Relaxed structures from a DFT study of the reaction Mg (adatom) + Ga (top layer) → Mg (top layer) + Ga (adatom) (an adatom's exchange into the top layer) on clean GaN(10-10)

They can include metastable forms and reference structures, such as a clean host or a free molecule. Learned potentials proposed many of the starting structures, and made any amorphous part.

A slab (Ga48H16MgN48), relaxed in r2SCAN+rVV10 with the first 48 atoms held:
113
Lattice="12.7076 0 0 0 10.3482 0 0 0 22.5" pbc="T T F"
H 0 4.658 6
H 3.177 4.658 6
H 6.354 4.658 6
H 9.531 4.658 6
H 0 9.832 6
H 3.177 9.832 6
H 6.354 9.832 6
H 9.531 9.832 6
H 0 2.281 6.529
H 3.177 2.281 6.529
H 6.354 2.281 6.529
H 9.531 2.281 6.529
H 0 7.455 6.529
H 3.177 7.455 6.529
H 6.354 7.455 6.529
H 9.531 7.455 6.529
Ga 0 0 7.483
Ga 3.177 0 7.483
Ga 6.354 0 7.483
Ga 9.531 0 7.483
N 0 1.949 7.483
N 3.177 1.949 7.483
N 6.354 1.949 7.483
N 9.531 1.949 7.483
Ga 0 5.174 7.483
Ga 3.177 5.174 7.483
Ga 6.354 5.174 7.483
Ga 9.531 5.174 7.483
N 0 7.123 7.483
N 3.177 7.123 7.483
N 6.354 7.123 7.483
N 9.531 7.123 7.483
Ga 1.589 2.587 8.4
Ga 4.765 2.587 8.4
Ga 7.942 2.587 8.4
Ga 11.119 2.587 8.4
N 1.589 4.536 8.4
N 4.765 4.536 8.4
N 7.942 4.536 8.4
N 11.119 4.536 8.4
Ga 1.589 7.761 8.4
Ga 4.765 7.761 8.4
Ga 7.942 7.761 8.4
Ga 11.119 7.761 8.4
N 1.589 9.71 8.4
N 4.765 9.71 8.4
N 7.942 9.71 8.4
N 11.119 9.71 8.4
N 1.589 1.93 10.214
N 4.765 1.925 10.219
N 7.942 1.93 10.214
N 11.119 1.924 10.217
Ga 1.589 5.128 10.247
Ga 4.765 5.134 10.236
Ga 7.942 5.129 10.247
Ga 11.119 5.131 10.25
N 1.591 7.094 10.222
N 4.766 7.095 10.219
N 7.94 7.094 10.222
N 11.119 7.097 10.221
Ga 1.587 10.316 10.242
Ga 4.765 10.313 10.242
Ga 7.944 10.316 10.242
Ga 11.119 10.308 10.246
Ga 0.001 2.581 11.104
Ga 3.185 2.565 11.142
Ga 6.346 2.565 11.141
Ga 9.53 2.581 11.104
Ga 0.001 7.763 11.105
Ga 3.18 7.767 11.103
Ga 6.351 7.767 11.103
Ga 9.53 7.764 11.105
N 0.003 4.521 11.172
N 3.192 4.517 11.173
N 6.339 4.517 11.172
N 9.528 4.521 11.172
N 0.001 9.699 11.165
N 3.175 9.694 11.153
N 6.355 9.694 11.153
N 9.53 9.699 11.165
N 3.117 1.907 12.974
N 6.413 1.907 12.974
N 9.55 1.909 12.996
N 12.688 1.909 12.996
Ga 3.165 5.126 13.043
Ga 6.366 5.126 13.042
N 0 7.079 12.994
N 3.189 7.087 12.999
N 6.342 7.087 12.998
N 9.531 7.079 12.995
Ga 0.001 5.138 13.095
Ga 9.53 5.137 13.095
Ga 3.149 10.336 13.062
Ga 6.382 10.336 13.061
Ga 9.532 10.311 13.092
Ga 12.706 10.311 13.092
Ga 1.575 2.726 13.612
Ga 7.955 2.726 13.613
Ga 11.119 2.737 13.637
Ga 1.589 7.9 13.629
Ga 7.942 7.901 13.629
Ga 11.119 7.901 13.633
Ga 4.766 7.952 13.658
Mg 4.765 2.56 13.874
N 1.599 4.526 13.909
N 7.931 4.526 13.91
N 11.119 4.527 13.907
N 1.586 9.685 13.898
N 7.945 9.686 13.898
N 11.119 9.69 13.897
N 4.765 9.751 13.873
N 4.766 4.579 14.015
Ga 4.771 5.558 15.626
